Relaxed point defects in Ga2SbP (I-42d)

Each is one defect in a periodic cell, named by the atoms that it adds and removes. Nearby atoms may have rearranged, and its site needn't be the most stable one. Unless it was free, the lattice is the bulk crystal's, which may come from another functional.

Br in place of one Sb atom (BrGa24P12Sb11, charge +2), relaxed in r2SCAN:
48
Lattice="2.8977 -8.693 -5.7469 2.8977 8.693 -5.7469 8.693 -2.8977 5.7469" pbc="T T T"
Sb 5.824 -2.909 -8.624
P 8.674 -0.032 -8.636
Sb 5.74 2.889 -8.615
Ga 4.32 -4.55 -7.186
Ga 7.221 -1.226 -7.166
Ga 4.33 1.204 -7.16
P 5.788 -5.792 -5.789
Sb 8.677 -2.906 -5.76
Sb 8.685 2.883 -5.752
P 5.775 -0.011 -5.736
P 11.557 0.004 -5.732
P 5.801 5.772 -5.723
Br 2.891 8.675 -5.735
Ga 7.012 -4.346 -4.312
Ga 4.545 -1.469 -4.306
Ga 10.322 -1.46 -4.316
Ga 7.022 1.435 -4.31
Ga 4.558 4.308 -4.315
Ga 4.659 -7.109 -4.201
Ga 12.705 -4.495 -4.204
Sb 8.686 -5.793 -2.892
P 5.779 -2.908 -2.882
P 11.588 -2.888 -2.897
Sb 2.89 0.035 -2.886
Sb 8.681 -0.011 -2.878
P 5.789 2.877 -2.882
P 11.565 2.897 -2.874
Sb 8.683 5.741 -2.888
Ga 9.968 -9.802 -1.578
Ga 1.594 -1.787 -1.561
Ga 7.227 -7.446 -1.465
Ga 4.353 -4.149 -1.451
Ga 10.134 -4.141 -1.456
Ga 7.237 -1.683 -1.453
Ga 10.14 1.634 -1.445
Ga 4.358 1.657 -1.436
Ga 7.203 4.116 -1.436
Sb 11.581 -5.792 -0.018
P 8.692 -2.904 -0.029
Sb 5.799 -0.011 -0.027
Sb 11.58 -0.013 -0.003
P 8.68 2.874 -0.041
Ga 9.924 -7.224 1.417
Ga 7.473 -4.348 1.4
Ga 9.9 -1.461 1.412
Ga 4.151 -1.439 1.424
Ga 7.433 1.44 1.432
P 8.696 -0.01 2.867

Br in place of one Sb atom (BrGa24P12Sb11), relaxed in r2SCAN:
48
Lattice="2.8977 -8.693 -5.7469 2.8977 8.693 -5.7469 8.693 -2.8977 5.7469" pbc="T T T"
Sb 5.843 -2.836 -8.613
Ga 7.308 -1.168 -7.152
Ga 4.436 1.283 -7.227
Ga 4.389 -4.495 -7.137
Sb 2.916 2.881 -5.756
P 5.819 -5.707 -5.721
Sb 2.903 -2.859 -5.707
Sb 8.712 -2.872 -5.725
P 5.799 0.016 -5.726
P 5.771 5.809 -5.722
Ga 4.567 -7.618 -4.709
Ga 7.031 -4.308 -4.287
Ga 4.557 -1.412 -4.266
Ga 10.375 -1.44 -4.312
Ga 7.041 1.464 -4.305
Ga 4.545 4.348 -4.309
Ga 12.652 -4.525 -4.206
Sb 3.074 -5.93 -3.02
P 11.616 -2.873 -2.871
Sb 8.697 -0.003 -2.87
P 5.805 2.916 -2.885
P 11.601 2.865 -2.882
P 5.833 -8.632 -2.814
Sb 8.668 -5.784 -2.827
P 5.783 -2.88 -2.849
Sb 2.889 0.085 -2.807
Ga 9.934 -9.798 -1.614
Ga 4.304 -4.179 -1.486
Ga 1.54 -1.741 -1.512
Ga 7.276 -7.49 -1.363
Ga 10.155 -4.121 -1.43
Ga 7.22 -1.642 -1.415
Ga 10.147 1.646 -1.423
Ga 4.354 1.782 -1.386
Ga 7.221 4.146 -1.42
Br 10.963 5.331 -0.465
Sb 5.804 -5.784 -0.003
P 8.696 -2.884 -0.007
Sb 5.737 0.008 0.011
P 8.613 2.811 -0.004
P 8.773 -8.679 0.078
Ga 7.488 -4.356 1.424
Ga 9.918 -1.439 1.439
Ga 10.044 -7.287 1.522
Ga 4.051 -1.402 1.463
Ga 7.382 1.414 1.482
Sb 5.733 -2.925 2.785
P 8.722 0.018 2.913

Br in place of one Sb atom (BrGa24P12Sb11, charge -2), loosely relaxed in r2SCAN:
48
Lattice="2.8977 -8.693 -5.7469 2.8977 8.693 -5.7469 8.693 -2.8977 5.7469" pbc="T T T"
Sb 5.857 -2.829 -8.692
Ga 4.401 -4.478 -7.171
Ga 7.305 -1.185 -7.188
Ga 4.429 1.278 -7.239
P 5.847 -5.743 -5.793
Sb 2.938 2.879 -5.751
Sb 2.911 -2.88 -5.694
Sb 8.717 -2.871 -5.748
P 5.817 0.011 -5.744
Br 13.369 -2.496 -5.419
Ga 4.677 -7.766 -4.815
Ga 4.642 4.355 -4.373
Ga 7.044 -4.328 -4.332
Ga 4.55 -1.392 -4.258
Ga 10.357 -1.409 -4.314
Ga 7.077 1.465 -4.334
Ga 12.577 -4.498 -4.153
Sb 3.094 -5.972 -3.072
P 5.898 -8.742 -2.877
Sb 8.712 -5.77 -2.87
P 5.815 -2.888 -2.879
Sb 8.699 0.019 -2.851
P 5.85 2.919 -2.903
P 11.503 -2.873 -2.782
Sb 2.862 -0.034 -2.738
Ga 9.837 -9.682 -1.646
Ga 7.22 -7.432 -1.458
Ga 4.322 -4.186 -1.513
Ga 4.353 1.734 -1.503
Ga 10.237 1.685 -1.472
Ga 7.231 -1.656 -1.403
Ga 7.254 4.154 -1.428
Ga 10.109 -4.12 -1.344
Ga 1.231 -1.294 -0.81
P 8.628 -8.564 0.023
Sb 5.825 -5.766 -0.03
P 2.963 -2.918 -0.043
Sb 5.754 0.012 -0.004
P 8.676 2.836 -0.038
P 8.669 -2.889 0.058
Ga 7.441 1.42 1.434
Ga 7.574 -4.479 1.477
Ga 4.184 -1.558 1.458
Ga 9.988 -1.485 1.487
Ga 9.974 -7.279 1.561
Sb 5.873 -2.984 2.841
P 8.73 0.023 2.894
P 8.866 -5.742 2.989

Br in place of one Sb atom (BrGa24P12Sb11, charge -4), relaxed in r2SCAN:
48
Lattice="2.8977 -8.693 -5.7469 2.8977 8.693 -5.7469 8.693 -2.8977 5.7469" pbc="T T T"
Sb 5.624 -2.654 -8.856
Sb 5.685 2.771 -8.748
P 8.797 -0.057 -8.551
Ga 4.345 -4.507 -7.426
Ga 7.211 -1.256 -7.257
Ga 4.214 1.246 -7.203
P 5.773 -5.717 -5.941
P 5.755 0.01 -5.822
Sb 8.648 -2.891 -5.745
P 11.582 -0.07 -5.613
Ga 12.751 -3.751 -4.747
Ga 4.555 -1.496 -4.412
Ga 6.971 1.48 -4.354
Ga 7.004 -4.427 -4.323
Ga 4.457 4.438 -4.309
Ga 10.235 -1.408 -4.231
Ga 5.349 -6.51 -3.61
Sb 2.905 -0.003 -3.027
P 5.723 2.93 -2.954
Sb 8.735 -5.858 -2.88
P 5.742 -2.945 -2.915
P 11.415 -2.9 -2.816
Sb 8.554 0.021 -2.823
P 11.55 2.945 -2.822
Ga 4.347 -4.357 -1.535
Ga 1.72 -1.831 -1.548
Ga 4.294 1.683 -1.516
Ga 7.194 4.175 -1.531
Ga 7.376 -7.608 -1.375
Ga 10.038 -4.122 -1.367
Ga 7.085 -1.664 -1.393
Ga 10.051 1.705 -1.412
Ga 10.472 -10.302 -0.791
P 8.624 2.999 -0.067
Sb 5.859 -5.881 -0.028
Sb 11.54 -5.862 -0.046
P 3.028 -3.056 -0.028
P 8.554 -2.898 0.03
Sb 5.708 0.049 0.038
Sb 11.514 0.019 0.018
Br 1.232 -0.327 0.243
Ga 9.796 -1.399 1.441
Ga 7.558 1.472 1.385
Ga 9.835 -7.235 1.498
Ga 7.328 -4.292 1.528
Ga 4.15 -1.524 1.473
P 8.565 -0.037 2.883
Sb 5.839 -2.768 3.04

Br in place of one Sb atom (BrGa24P12Sb11, charge -3, atomic moments summing to 0.6 μB), loosely relaxed in r2SCAN:
48
Lattice="2.8977 -8.693 -5.7469 2.8977 8.693 -5.7469 8.693 -2.8977 5.7469" pbc="T T T"
Sb 5.637 -2.655 -8.854
Sb 5.699 2.818 -8.707
P 8.764 -0.046 -8.589
Ga 4.338 -4.512 -7.389
Ga 7.219 -1.241 -7.254
Ga 4.239 1.256 -7.186
P 5.816 -5.68 -5.926
Sb 8.653 -2.882 -5.753
P 5.776 0.015 -5.815
P 11.575 -0.038 -5.605
Ga 12.712 -3.829 -4.738
Ga 4.601 -1.496 -4.409
Ga 6.981 1.493 -4.356
Ga 7.043 -4.398 -4.317
Ga 4.455 4.431 -4.318
Ga 10.222 -1.392 -4.23
Ga 5.346 -6.479 -3.615
Sb 2.958 -0.019 -3.018
Sb 8.745 -5.862 -2.874
P 5.773 -2.935 -2.905
P 5.72 2.93 -2.948
P 11.452 -2.868 -2.843
Sb 8.561 0.042 -2.825
P 11.555 2.943 -2.83
Sb 8.687 5.813 -2.807
Ga 1.715 -1.803 -1.572
Ga 4.334 -4.283 -1.512
Ga 4.308 1.683 -1.502
Ga 7.176 4.122 -1.49
Ga 7.354 -7.599 -1.41
Ga 10.081 -4.131 -1.396
Ga 7.131 -1.67 -1.397
Ga 10.066 1.701 -1.411
Ga 10.153 -10.439 -0.797
Sb 5.837 -5.868 -0.046
Sb 11.568 -5.832 -0.038
P 2.994 -3.003 -0.015
P 8.613 -2.9 0.016
Sb 5.737 0.033 0.023
Sb 11.501 0.014 0.027
P 8.623 2.938 -0.022
Br 1.138 -0.117 0.065
Ga 9.88 -7.209 1.494
Ga 7.379 -4.331 1.466
Ga 4.126 -1.483 1.45
Ga 9.823 -1.433 1.487
Ga 7.549 1.379 1.48
P 8.573 -0.154 3.016

Br in place of one Sb atom (BrGa24P12Sb11, charge -1, atomic moments summing to 0.6 μB), relaxed in r2SCAN:
48
Lattice="2.8977 -8.693 -5.7469 2.8977 8.693 -5.7469 8.693 -2.8977 5.7469" pbc="T T T"
Sb 5.815 -2.875 -8.659
Ga 4.361 -4.547 -7.172
Ga 7.294 -1.215 -7.209
Ga 4.423 1.256 -7.24
P 5.831 -5.811 -5.813
P 5.838 -0.002 -5.773
Sb 2.924 2.879 -5.775
Sb 2.898 -2.904 -5.719
Sb 8.693 -2.9 -5.75
Br 13.492 -2.863 -5.718
P 11.541 0.109 -5.67
Ga 4.684 -7.792 -4.843
Ga 4.59 4.346 -4.363
Ga 7.025 -4.384 -4.329
Ga 4.596 -1.445 -4.338
Ga 10.338 -1.438 -4.309
Ga 7.074 1.458 -4.34
Ga 12.531 -4.543 -4.126
Sb 3.044 -5.997 -3.105
P 5.858 -8.755 -2.91
Sb 8.696 -5.811 -2.869
P 5.806 -2.916 -2.902
Sb 2.959 0.012 -2.885
Sb 8.712 0.032 -2.853
P 5.853 2.931 -2.922
P 11.517 -2.887 -2.804
Ga 9.824 -9.695 -1.6
Ga 4.316 -4.225 -1.547
Ga 4.387 1.728 -1.524
Ga 7.21 -7.471 -1.446
Ga 10.106 -4.141 -1.378
Ga 7.238 -1.669 -1.442
Ga 10.226 1.717 -1.446
Ga 7.247 4.145 -1.425
Ga 1.563 -1.221 -0.965
Sb 5.826 -5.772 -0.021
P 2.945 -2.955 -0.049
P 8.67 -2.898 0.022
Sb 5.745 -0.024 -0.043
P 8.627 2.799 -0.014
Ga 4.154 -1.551 1.417
Ga 9.959 -1.478 1.438
Ga 7.401 1.367 1.433
Ga 7.547 -4.413 1.489
Ga 9.966 -7.209 1.608
Sb 5.807 -2.945 2.828
P 8.701 -0.023 2.892
P 8.845 -5.638 3.053

Br in place of one Sb atom (BrGa48P24Sb23, charge +1, atomic moments summing to 0.5 μB), relaxed in r2SCAN:
96
Lattice="-8.693 -8.693 -5.7469 8.693 -8.693 -5.7469 5.7954 -5.7954 11.4938" pbc="T T T"
Ga 1.776 -15.802 -9.963
Sb -0.027 -14.491 -8.625
Ga 1.458 -18.606 -7.168
Ga -4.324 -12.841 -7.195
Ga 1.458 -12.825 -7.184
P 0 -11.594 -5.755
P 5.783 -11.606 -5.772
P 0.01 -17.388 -5.738
Sb 2.899 -14.487 -5.745
P -5.766 -11.615 -5.727
Sb -2.879 -8.685 -5.74
Sb 2.882 -8.693 -5.745
Ga 4.558 -18.829 -4.305
Ga 1.233 -15.929 -4.306
Ga -1.226 -13.038 -4.313
Ga 4.558 -13.042 -4.295
Ga 1.224 -10.152 -4.307
Ga -4.533 -10.138 -4.32
Ga -1.22 -7.239 -4.299
Ga 4.541 -7.247 -4.32
Ga 6.912 -10.287 -4.2
Sb 2.898 -17.38 -2.872
P 0.004 -14.481 -2.874
P 5.797 -14.488 -2.869
Sb -2.893 -11.595 -2.87
Sb 2.896 -11.59 -2.869
Sb 8.725 -11.587 -2.874
P -5.793 -8.7 -2.889
P 0.003 -8.698 -2.87
P 5.804 -8.68 -2.889
Sb -2.897 -5.797 -2.872
Sb 2.894 -5.795 -2.869
Ga 4.209 -21.405 -1.531
Ga -1.443 -15.715 -1.447
Ga 4.336 -15.709 -1.435
Ga 1.444 -13.254 -1.431
Ga 7.243 -13.257 -1.436
Ga -1.446 -9.925 -1.436
Ga 4.351 -9.933 -1.439
Ga -4.342 -7.456 -1.432
Ga 1.452 -7.471 -1.437
Ga 7.254 -7.479 -1.424
Ga -1.437 -4.15 -1.435
P 2.88 -20.259 0.027
Sb -0.003 -17.371 0.009
Sb 5.802 -17.362 0.001
P -2.897 -14.482 -0.013
P 2.892 -14.479 0.005
P 8.7 -14.486 0
Sb 0 -11.585 0.011
Sb 5.803 -11.589 0.002
Sb 11.594 -11.592 0.01
P -2.895 -8.697 -0.001
P 2.901 -8.697 -0.002
Sb -0.002 -5.811 0.004
Sb 5.805 -5.809 0.007
Br 0.004 -0.013 0.008
Ga 4.135 -18.795 1.427
Ga 1.666 -15.935 1.441
Ga 7.468 -15.925 1.443
Ga -1.685 -13.034 1.423
Ga 4.13 -13.035 1.434
Ga 9.917 -13.028 1.442
Ga 1.671 -10.139 1.439
Ga 7.464 -10.142 1.442
Ga 4.129 -7.254 1.437
Ga -1.676 -7.249 1.443
Ga 1.666 -4.377 1.431
P 2.903 -17.375 2.882
P 8.695 -17.388 2.872
Sb -0.009 -14.457 2.879
Sb 5.797 -14.478 2.87
Sb 11.595 -14.51 2.868
P -2.89 -11.591 2.892
P 2.908 -11.583 2.874
P 8.696 -11.585 2.885
Sb 0.005 -8.686 2.871
Sb 5.798 -8.692 2.875
P 2.903 -5.803 2.876
Ga 4.358 -16.146 4.308
Ga 10.122 -16.146 4.31
Ga 1.482 -12.823 4.312
Ga 7.239 -12.812 4.311
Ga 4.352 -10.354 4.313
Ga -1.451 -10.33 4.313
Ga 10.135 -10.341 4.304
Ga 1.45 -7.024 4.312
Ga 4.341 -4.561 4.306
P 0.019 -11.572 5.72
P 5.792 -11.587 5.752
Sb 2.902 -8.684 5.752
Ga 1.242 -10.136 7.195
Ga 7.033 -10.142 7.182
Ga 4.583 -7.236 7.17
P 5.791 -8.686 8.633
Ga 7.385 -7.577 9.965

Br in place of one Sb atom (BrGa24P12Sb11, charge +2), relaxed in HSE06:
48
Lattice="2.8977 -8.693 -5.7469 2.8977 8.693 -5.7469 8.693 -2.8977 5.7469" pbc="T T T"
Br 5.79 -0.017 -11.48
Sb 5.826 -2.912 -8.622
P 8.679 -0.029 -8.636
Sb 5.742 2.887 -8.614
Ga 4.317 -4.54 -7.183
Ga 7.222 -1.232 -7.169
Ga 4.332 1.209 -7.164
P 5.791 -5.792 -5.792
Sb 8.669 -2.903 -5.76
P 5.778 -0.009 -5.74
P 11.56 0.003 -5.732
Sb 8.679 2.888 -5.739
P 5.802 5.767 -5.726
Ga 7.019 -4.343 -4.312
Ga 4.541 -1.463 -4.308
Ga 10.312 -1.465 -4.321
Ga 7.027 1.432 -4.306
Ga 4.544 4.306 -4.319
Ga 4.662 -7.105 -4.2
Ga 12.705 -4.504 -4.197
Sb 8.68 -5.795 -2.891
P 5.78 -2.904 -2.883
P 11.588 -2.888 -2.899
Sb 2.89 0.034 -2.886
Sb 8.685 -0.012 -2.882
P 5.788 2.884 -2.884
P 11.563 2.893 -2.874
Sb 8.68 5.739 -2.889
Ga 9.968 -9.803 -1.584
Ga 1.595 -1.789 -1.565
Ga 7.223 -7.436 -1.453
Ga 4.357 -4.158 -1.453
Ga 10.134 -4.15 -1.457
Ga 7.237 -1.671 -1.455
Ga 4.363 1.649 -1.437
Ga 10.14 1.62 -1.442
Ga 7.2 4.127 -1.432
Sb 11.579 -5.786 -0.009
P 8.691 -2.906 -0.034
Sb 5.802 -0.01 -0.021
Sb 11.579 -0.018 -0.004
P 8.68 2.875 -0.043
Ga 9.933 -7.228 1.419
Ga 7.467 -4.345 1.402
Ga 9.906 -1.465 1.41
Ga 4.156 -1.441 1.421
Ga 7.426 1.443 1.431
P 8.699 -0.009 2.864

Br in place of one Sb atom (BrGa24P12Sb11, charge +1, atomic moments summing to 0.4 μB), relaxed in HSE06:
48
Lattice="2.8977 -8.693 -5.7469 2.8977 8.693 -5.7469 8.693 -2.8977 5.7469" pbc="T T T"
Br 5.802 -0.023 -11.445
Sb 5.816 -2.91 -8.622
P 8.685 -0.03 -8.64
Sb 5.751 2.89 -8.624
Ga 4.316 -4.549 -7.195
Ga 7.235 -1.236 -7.173
Ga 4.33 1.223 -7.168
P 5.789 -5.799 -5.793
Sb 8.68 -2.901 -5.753
P 5.783 -0.009 -5.752
P 11.559 0.007 -5.755
Sb 8.673 2.885 -5.754
P 5.798 5.761 -5.743
Ga 7.018 -4.352 -4.314
Ga 4.54 -1.458 -4.316
Ga 10.328 -1.449 -4.322
Ga 7.025 1.437 -4.313
Ga 4.548 4.316 -4.319
Ga 4.65 -7.124 -4.211
Ga 12.714 -4.491 -4.204
Sb 8.68 -5.806 -2.895
P 5.776 -2.904 -2.887
P 11.586 -2.889 -2.894
Sb 2.884 0.006 -2.885
Sb 8.686 -0.006 -2.885
P 5.791 2.887 -2.885
P 11.576 2.898 -2.882
Sb 8.69 5.778 -2.887
Ga 10.026 -9.836 -1.512
Ga 7.224 -7.445 -1.45
Ga 10.132 -4.152 -1.459
Ga 1.563 -1.771 -1.514
Ga 7.231 -1.665 -1.454
Ga 4.356 1.643 -1.45
Ga 4.35 -4.153 -1.45
Ga 10.147 1.636 -1.449
Ga 7.218 4.146 -1.449
Sb 11.578 -5.793 -0.007
P 8.68 -2.91 -0.034
Sb 5.787 -0.009 -0.013
Sb 11.573 -0.014 0.005
P 8.682 2.884 -0.047
Ga 9.917 -7.236 1.414
Ga 7.446 -4.351 1.411
Ga 4.144 -1.46 1.416
Ga 9.9 -1.469 1.422
Ga 7.438 1.441 1.424
P 8.682 -0.008 2.861

Br in place of one Sb atom (BrGa24P12Sb11), loosely relaxed in HSE06:
48
Lattice="2.8977 -8.693 -5.7469 2.8977 8.693 -5.7469 8.693 -2.8977 5.7469" pbc="T T T"
Sb 5.845 -2.841 -8.61
Ga 7.312 -1.178 -7.153
Ga 4.433 1.289 -7.223
Ga 4.389 -4.484 -7.135
Sb 2.919 2.887 -5.758
P 5.818 -5.714 -5.725
Sb 2.904 -2.853 -5.7
Sb 8.713 -2.87 -5.723
P 5.802 0.015 -5.731
P 5.769 5.804 -5.727
Ga 4.548 -7.628 -4.717
Ga 7.038 -4.309 -4.293
Ga 4.554 -1.407 -4.266
Ga 10.367 -1.441 -4.312
Ga 7.047 1.458 -4.302
Ga 4.534 4.346 -4.309
Ga 12.658 -4.529 -4.202
Sb 3.071 -5.923 -3.009
Sb 8.627 5.769 -2.956
P 5.789 -2.875 -2.854
P 11.615 -2.873 -2.872
Sb 8.697 -0.005 -2.873
P 5.807 2.919 -2.888
P 11.601 2.862 -2.878
P 5.833 -8.628 -2.813
Sb 8.673 -5.782 -2.836
Sb 2.887 0.082 -2.809
Ga 9.937 -9.799 -1.619
Ga 4.319 -4.183 -1.482
Ga 1.537 -1.732 -1.511
Ga 7.271 -7.475 -1.361
Ga 10.157 -4.131 -1.431
Ga 7.218 -1.63 -1.413
Ga 10.146 1.63 -1.424
Ga 4.359 1.771 -1.388
Ga 7.218 4.156 -1.419
Br 10.948 5.322 -0.47
Sb 5.802 -5.78 0.022
P 8.695 -2.886 -0.011
Sb 5.737 0.009 0.023
P 8.619 2.815 -0.01
P 8.768 -8.681 0.074
Ga 7.482 -4.351 1.431
Ga 9.928 -1.441 1.431
Ga 10.048 -7.287 1.519
Ga 4.05 -1.405 1.464
Ga 7.384 1.418 1.479
P 8.73 0.018 2.907

Br in place of one Sb atom (BrGa24P12Sb11, charge -1, atomic moments summing to 0.6 μB), relaxed in HSE06:
48
Lattice="2.8977 -8.693 -5.7469 2.8977 8.693 -5.7469 8.693 -2.8977 5.7469" pbc="T T T"
Sb 5.821 -2.871 -8.663
Ga 4.367 -4.532 -7.175
Ga 7.295 -1.218 -7.21
Ga 4.422 1.274 -7.249
P 5.832 -5.799 -5.809
Sb 8.691 -2.896 -5.75
P 5.831 0.004 -5.781
Sb 2.923 2.883 -5.777
Sb 2.896 -2.908 -5.711
Br 13.489 -2.847 -5.704
P 11.552 0.108 -5.671
Ga 4.684 -7.782 -4.83
Ga 4.586 4.35 -4.367
Ga 7.035 -4.379 -4.329
Ga 4.588 -1.442 -4.339
Ga 10.333 -1.437 -4.315
Ga 7.076 1.453 -4.339
Ga 12.538 -4.541 -4.131
Sb 3.051 -5.998 -3.118
P 5.868 -8.745 -2.895
Sb 8.694 -5.817 -2.866
P 5.802 -2.918 -2.903
Sb 2.958 0.005 -2.881
Sb 8.709 0.024 -2.851
P 5.854 2.932 -2.921
P 11.515 -2.888 -2.806
Ga 9.827 -9.705 -1.602
Ga 4.31 -4.243 -1.559
Ga 4.384 1.729 -1.521
Ga 10.23 1.704 -1.462
Ga 7.21 -7.46 -1.428
Ga 10.106 -4.153 -1.376
Ga 7.231 -1.664 -1.439
Ga 7.25 4.153 -1.425
Ga 1.565 -1.221 -0.957
P 2.952 -2.962 -0.06
Sb 5.816 -5.766 -0.017
P 8.664 -2.906 0.025
Sb 5.731 -0.022 -0.035
P 8.634 2.795 -0.019
Ga 4.145 -1.551 1.422
Ga 9.967 -1.481 1.436
Ga 7.394 1.368 1.431
Ga 7.536 -4.425 1.493
Ga 9.978 -7.217 1.612
Sb 5.81 -2.945 2.825
P 8.704 -0.022 2.891
P 8.85 -5.651 3.04

Br in place of one Sb atom (BrGa24P12Sb11, charge -2), relaxed in HSE06:
48
Lattice="2.8977 -8.693 -5.7469 2.8977 8.693 -5.7469 8.693 -2.8977 5.7469" pbc="T T T"
Sb 5.865 -2.826 -8.7
Ga 4.407 -4.464 -7.174
Ga 7.314 -1.189 -7.192
Ga 4.431 1.298 -7.242
P 5.852 -5.727 -5.794
P 5.817 0.011 -5.755
Sb 2.909 -2.883 -5.686
Sb 8.717 -2.867 -5.743
Sb 2.936 2.887 -5.748
Br 13.368 -2.495 -5.406
Ga 4.677 -7.758 -4.808
Ga 4.642 4.365 -4.382
Ga 7.053 -4.324 -4.326
Ga 4.543 -1.383 -4.261
Ga 10.352 -1.409 -4.312
Ga 7.078 1.462 -4.332
Ga 12.581 -4.501 -4.157
Sb 3.092 -5.968 -3.084
P 5.915 -8.738 -2.862
Sb 8.711 -5.78 -2.864
P 5.804 -2.889 -2.88
P 5.852 2.926 -2.903
P 11.511 -2.874 -2.783
Sb 8.698 0.016 -2.846
Sb 2.866 -0.052 -2.72
Ga 9.847 -9.701 -1.638
Ga 4.304 -4.196 -1.52
Ga 4.353 1.734 -1.501
Ga 10.248 1.681 -1.486
Ga 7.221 -7.429 -1.432
Ga 7.228 -1.652 -1.406
Ga 7.258 4.162 -1.424
Ga 10.113 -4.131 -1.348
Ga 1.204 -1.297 -0.815
P 2.958 -2.909 -0.059
P 8.644 -8.574 0.028
Sb 5.81 -5.757 -0.028
Sb 5.743 0.009 -0.003
P 8.678 2.823 -0.041
P 8.671 -2.891 0.057
Ga 7.431 1.411 1.434
Ga 7.559 -4.477 1.474
Ga 4.174 -1.558 1.454
Ga 10.004 -1.493 1.494
Ga 9.982 -7.281 1.565
Sb 5.869 -2.98 2.836
P 8.735 0.018 2.897
P 8.864 -5.746 2.963

Br in place of one Sb atom (BrGa24P12Sb11, charge -3, atomic moments summing to 0.6 μB), relaxed in HSE06:
48
Lattice="2.8977 -8.693 -5.7469 2.8977 8.693 -5.7469 8.693 -2.8977 5.7469" pbc="T T T"
Sb 5.629 -2.647 -8.861
Sb 5.694 2.828 -8.701
P 8.762 -0.05 -8.587
Ga 4.347 -4.507 -7.412
Ga 7.222 -1.261 -7.262
Ga 4.246 1.258 -7.187
P 5.812 -5.677 -5.931
Sb 8.67 -2.885 -5.758
P 5.785 0.009 -5.82
P 5.883 5.691 -5.759
P 11.566 -0.038 -5.608
Ga 12.706 -3.84 -4.729
Ga 4.594 -1.498 -4.413
Ga 6.99 1.493 -4.359
Ga 7.055 -4.405 -4.317
Ga 4.442 4.433 -4.311
Ga 10.222 -1.401 -4.229
Ga 5.339 -6.475 -3.61
Sb 2.957 -0.018 -3.024
P 5.719 2.927 -2.952
Sb 8.744 -5.86 -2.866
P 5.78 -2.938 -2.908
P 11.452 -2.874 -2.831
Sb 8.565 0.042 -2.827
P 11.557 2.947 -2.831
Sb 8.684 5.826 -2.796
Ga 1.704 -1.788 -1.558
Ga 4.338 -4.278 -1.508
Ga 4.303 1.679 -1.505
Ga 7.183 4.119 -1.491
Ga 7.346 -7.59 -1.411
Ga 10.086 -4.14 -1.383
Ga 7.134 -1.657 -1.399
Ga 10.073 1.689 -1.412
Ga 10.138 -10.449 -0.782
Sb 5.843 -5.859 -0.053
Sb 11.574 -5.852 -0.044
P 8.613 -2.894 0.02
Sb 5.736 0.038 0.026
Sb 11.514 0.011 0.023
P 8.623 2.925 -0.021
Br 1.125 -0.129 0.085
Ga 9.879 -7.215 1.49
Ga 7.372 -4.319 1.473
Ga 4.132 -1.483 1.45
Ga 9.837 -1.419 1.481
Ga 7.537 1.383 1.477
P 8.572 -0.137 2.993

Br in place of one Sb atom (BrGa24P12Sb11, charge -4), relaxed in HSE06:
48
Lattice="2.8977 -8.693 -5.7469 2.8977 8.693 -5.7469 8.693 -2.8977 5.7469" pbc="T T T"
Sb 5.632 -2.654 -8.86
Sb 5.672 2.786 -8.732
P 8.789 -0.059 -8.561
Ga 4.342 -4.495 -7.43
Ga 7.217 -1.268 -7.256
Ga 4.219 1.245 -7.196
P 5.775 -5.714 -5.947
P 5.762 0.001 -5.819
P 5.92 5.641 -5.77
Sb 8.641 -2.893 -5.741
P 11.578 -0.075 -5.616
Ga 12.755 -3.747 -4.747
Ga 4.551 -1.498 -4.408
Ga 6.981 1.476 -4.357
Ga 7.014 -4.429 -4.32
Ga 4.443 4.433 -4.317
Ga 10.224 -1.415 -4.234
Ga 5.334 -6.504 -3.612
Sb 2.903 -0.008 -3.023
P 5.729 2.936 -2.962
Sb 8.727 -5.867 -2.877
P 5.749 -2.945 -2.913
P 11.414 -2.898 -2.809
Sb 8.555 0.022 -2.827
P 11.548 2.947 -2.825
Sb 8.734 5.916 -2.702
Ga 4.344 -4.346 -1.531
Ga 1.714 -1.823 -1.542
Ga 4.299 1.679 -1.525
Ga 7.189 4.174 -1.516
Ga 7.363 -7.604 -1.374
Ga 10.039 -4.134 -1.368
Ga 7.096 -1.656 -1.397
Ga 10.052 1.692 -1.418
Ga 10.492 -10.299 -0.785
P 8.632 2.99 -0.065
Sb 5.848 -5.868 -0.023
Sb 11.54 -5.858 -0.038
P 8.561 -2.897 0.03
Sb 5.713 0.049 0.03
Sb 11.516 0.02 0.004
Br 1.228 -0.333 0.261
Ga 9.811 -1.394 1.436
Ga 7.551 1.47 1.383
Ga 9.836 -7.232 1.488
Ga 7.321 -4.288 1.525
Ga 4.157 -1.525 1.471
P 8.569 -0.035 2.875
